Relaxed point defects in Li2BaGeTe4 (I-42m)

Each is one defect in a periodic cell, named by the atoms that it adds and removes. Nearby atoms may have rearranged, and its site needn't be the most stable one. Unless it was free, the lattice is the bulk crystal's, which may come from another functional.

Ba in place of one Li atom (Ba7Ge6Li11Te24, charge +1), loosely relaxed in r2SCAN+rVV10:
48
Lattice="-7.5788 0 8.8235 -7.5788 0 -8.8235 -3.7894 -11.3682 -4.4118" pbc="T T T"
Te -9.427 -10.22 -10.334
Ba -11.339 -7.579 -9.9
Ba -7.573 -0.007 -8.79
Te -12.752 -9.772 -7.474
Te -9.99 -5.393 -7.433
Li -15.156 -11.271 -6.754
Li -7.662 -3.846 -6.676
Li -11.373 -7.601 -6.116
Te -9.049 -9.058 -5.947
Te -13.664 -6.106 -5.933
Te -6.067 -6.059 -5.879
Te -9.062 -1.484 -5.875
Ge -7.447 -0.033 -4.464
Ge -15.165 -7.585 -4.441
Ge -7.575 -7.566 -4.442
Ba -11.403 -3.755 -4.432
Ba -3.8 -3.774 -4.379
Te -13.644 -9.121 -3.017
Te -6.161 -9.14 -2.957
Te -9.127 -6.069 -3.012
Te -16.562 -5.978 -2.974
Te -6.104 -1.532 -2.885
Li -7.859 -3.605 -2.433
Li -11.372 -7.606 -2.285
Li -3.779 -0.034 -2.262
Li -15.085 -3.74 -2.216
Li -7.591 -11.355 -2.132
Te -12.83 -5.303 -1.565
Te -9.912 -9.879 -1.497
Te -5.695 -4.941 -1.45
Te -2.275 -2.324 -1.467
Te -9.964 -2.18 -1.457
Ba -14.939 -7.6 -0.002
Ba -7.778 -7.557 -0.009
Ge -11.392 -3.813 -0.039
Ge -3.879 -3.729 -0.015
Ba -7.534 -0.023 -0.018
Te -12.937 -2.387 1.425
Te -12.854 -9.898 1.513
Te -9.886 -5.258 1.478
Te -5.255 -2.22 1.544
Li -11.165 -0.286 1.78
Li -7.524 -3.797 2.089
Li -11.373 -7.572 2.219
Te -9.109 -9.078 2.943
Te -9.033 -1.575 2.931
Ge -7.605 -0.012 4.4
Te -6.059 -1.462 5.87

Ge in place of one Te atom (Ba6Ge7Li12Te23, charge -2), relaxed in r2SCAN+rVV10:
48
Lattice="-7.5788 0 8.8235 -7.5788 0 -8.8235 -3.7894 -11.3682 -4.4118" pbc="T T T"
Ge -9.737 -10.187 -10.408
Ge -11.271 -11.343 -8.924
Te -12.828 -9.851 -7.401
Te -9.824 -5.27 -7.35
Li -11.38 -7.569 -6.663
Li -7.539 -3.534 -6.616
Te -9.089 -9.081 -5.982
Te -6.098 -6.053 -5.984
Te -13.644 -6.072 -5.892
Te -9.22 -1.479 -5.798
Ge -15.172 -7.598 -4.452
Ge -7.611 -7.555 -4.475
Ba -3.95 -11.317 -4.41
Ba -11.384 -3.796 -4.317
Te -13.544 -9.022 -3.018
Te -6.098 -9.047 -2.961
Te -9.09 -6.075 -2.935
Te -6.164 -1.622 -2.88
Te -13.634 -1.494 -2.848
Li -3.881 -0.058 -2.376
Li -3.673 -7.859 -2.315
Li -15.198 -3.858 -2.303
Li -11.392 -7.479 -2.116
Li -7.573 -3.865 -2.074
Li -11.252 -0.059 -2.122
Li -14.742 -11.1 -1.698
Te -9.858 -9.871 -1.517
Te -5.21 -5.428 -1.496
Te -12.956 -5.272 -1.483
Te -2.296 -2.33 -1.53
Te -9.884 -2.387 -1.382
Ba -15.234 -7.619 -0.136
Ba -7.616 -0.042 -0.086
Ge -3.785 -3.838 -0.031
Ba -7.587 -7.609 0.05
Ge -11.61 -3.653 0.253
Te -12.915 -9.883 1.359
Te -5.321 -2.343 1.423
Te -9.87 -5.381 1.459
Te -12.883 -1.368 1.812
Li -7.606 -3.898 2.08
Li -11.341 -7.605 2.209
Li -3.82 -0.014 2.167
Te -9.066 -9.166 2.934
Te -8.96 -1.577 2.932
Ba -11.439 -3.74 4.311
Ge -7.507 -0.036 4.412
Te -9.186 -6.141 5.804

Ge in place of one Te atom (Ba6Ge7Li12Te23, charge -1, atomic moments summing to 0.4 μB), loosely relaxed in r2SCAN+rVV10:
48
Lattice="-7.5788 0 8.8235 -7.5788 0 -8.8235 -3.7894 -11.3682 -4.4118" pbc="T T T"
Ge -9.745 -10.256 -10.372
Te -12.838 -9.834 -7.392
Te -9.843 -5.292 -7.343
Li -11.363 -7.585 -6.622
Li -7.559 -3.575 -6.595
Te -6.062 -6.06 -5.973
Te -9.049 -9.072 -5.934
Te -13.641 -6.122 -5.856
Te -9.247 -1.478 -5.852
Ba -3.983 -11.364 -4.482
Ge -7.572 -7.534 -4.457
Ge -7.574 -0.002 -4.497
Ge -15.204 -7.623 -4.431
Ba -11.393 -3.801 -4.322
Te -6.099 -9.077 -2.956
Te -13.581 -9.032 -2.981
Te -9.063 -6.063 -2.937
Te -6.139 -1.554 -2.926
Te -13.633 -1.49 -2.875
Li -15.175 -3.862 -2.342
Li -3.85 -0.064 -2.271
Li -3.758 -7.691 -2.233
Li -11.405 -7.469 -2.154
Li -7.58 -3.818 -2.102
Li -11.269 -0.045 -2.109
Li -14.655 -11.191 -1.771
Te -9.887 -9.851 -1.522
Te -5.268 -5.357 -1.501
Te -2.3 -2.359 -1.549
Te -12.935 -5.242 -1.442
Te -9.864 -2.369 -1.411
Ba -15.188 -7.549 -0.111
Ba -7.613 -0.032 -0.074
Ge -3.784 -3.838 -0.023
Ba -7.598 -7.606 0.066
Ge -11.551 -3.634 0.251
Te -12.949 -9.907 1.32
Te -5.317 -2.338 1.416
Te -9.849 -5.369 1.459
Te -12.881 -1.367 1.776
Li -7.548 -3.944 2.065
Li -11.344 -7.619 2.153
Li -3.873 -0.013 2.167
Te -9.099 -9.171 2.94
Te -8.902 -1.64 2.917
Ba -11.419 -3.737 4.303
Ge -7.512 -0.042 4.39
Te -9.184 -6.14 5.832

Ge in place of one Li atom (Ba6Ge7Li11Te24, charge +3), relaxed in r2SCAN+rVV10:
48
Lattice="-7.5788 0 8.8235 -7.5788 0 -8.8235 -3.7894 -11.3682 -4.4118" pbc="T T T"
Te -10.04 -9.704 -10.158
Ge -11.6 -11.324 -8.762
Te -12.94 -9.781 -7.235
Te -9.73 -5.326 -7.242
Li -15.172 -11.358 -6.587
Li -7.541 -11.336 -6.631
Li -11.343 -7.558 -6.528
Li -7.534 -3.717 -6.544
Te -5.997 -6.012 -5.894
Te -9.176 -1.433 -5.94
Te -8.985 -9.069 -5.772
Te -13.751 -6.106 -5.769
Ge -15.172 -7.77 -4.419
Ge -7.561 -7.397 -4.428
Ba -11.384 -3.811 -4.389
Te -6.06 -1.384 -3.067
Te -5.928 -8.947 -3.02
Te -13.669 -9.134 -2.859
Te -9.009 -5.989 -2.851
Li -11.368 -7.53 -2.255
Li -7.661 -3.63 -2.325
Ge -3.792 -7.589 -2.233
Li -15.05 -3.607 -2.183
Te -9.844 -9.837 -1.561
Te -12.931 -5.269 -1.508
Te -9.902 -2.251 -1.472
Te -2.289 -2.333 -1.539
Te -5.114 -5.491 -1.316
Ge -11.42 -3.762 -0.033
Ba -7.554 -0.016 -0.004
Ba -15.04 -7.571 0.08
Ba -7.705 -7.607 0.094
Ge -3.584 -3.848 0.075
Te -5.386 -2.515 1.33
Te -12.84 -9.924 1.428
Te -9.962 -5.301 1.446
Te -12.893 -2.228 1.453
Li -11.171 -0.139 2.028
Li -11.399 -7.614 2.202
Li -7.661 -3.921 2.175
Li -4.023 -0.247 2.269
Te -9.166 -9.141 2.936
Te -8.961 -1.571 2.889
Ba -11.366 -3.69 4.336
Ge -7.521 -0.002 4.345
Te -9.231 -6.224 5.807
Te -5.992 -1.458 5.806
Ba -7.582 -0.079 8.764

Ge in place of one Li atom (Ba6Ge7Li11Te24, charge +1), relaxed in r2SCAN+rVV10:
48
Lattice="-7.5788 0 8.8235 -7.5788 0 -8.8235 -3.7894 -11.3682 -4.4118" pbc="T T T"
Te -10.08 -9.647 -10.323
Ge -11.518 -11.293 -8.846
Ba -7.535 -7.575 -8.748
Te -12.942 -9.848 -7.271
Te -9.77 -5.292 -7.29
Li -11.364 -7.57 -6.703
Li -7.581 -11.318 -6.564
Li -15.187 -11.349 -6.506
Li -7.506 -3.785 -6.529
Te -9.113 -9.054 -5.861
Te -13.642 -6.104 -5.866
Te -9.125 -1.513 -5.907
Te -6.027 -6.133 -5.786
Ge -15.113 -7.578 -4.353
Ge -7.627 -7.581 -4.358
Ba -11.396 -3.804 -4.37
Te -6.047 -1.382 -3.076
Ge -3.787 -7.582 -3.019
Te -6.257 -9.214 -2.869
Te -13.649 -9.108 -2.88
Te -16.498 -5.964 -2.858
Te -9.057 -6.016 -2.886
Li -7.516 -3.742 -2.271
Li -15.162 -11.359 -2.226
Li -11.351 -7.567 -2.206
Li -15.054 -3.652 -2.116
Te -9.841 -9.906 -1.474
Te -5.095 -5.541 -1.514
Te -9.85 -2.289 -1.483
Te -2.293 -2.294 -1.515
Te -12.876 -5.255 -1.438
Ge -3.668 -3.896 -0.036
Ge -11.351 -3.766 0.012
Ba -7.575 -0.006 -0.006
Ba -0.043 -0.032 0.007
Ba -7.636 -7.593 0.073
Te -5.369 -2.484 1.305
Te -12.861 -9.874 1.497
Te -9.9 -5.303 1.503
Te -12.873 -2.252 1.474
Li -11.379 -7.593 2.201
Li -3.945 -0.215 2.219
Li -7.621 -3.859 2.273
Te -9.055 -1.502 2.922
Te -9.135 -9.031 3.053
Ba -11.328 -3.746 4.385
Ge -7.581 0.001 4.411
Te -6.031 -1.457 5.872
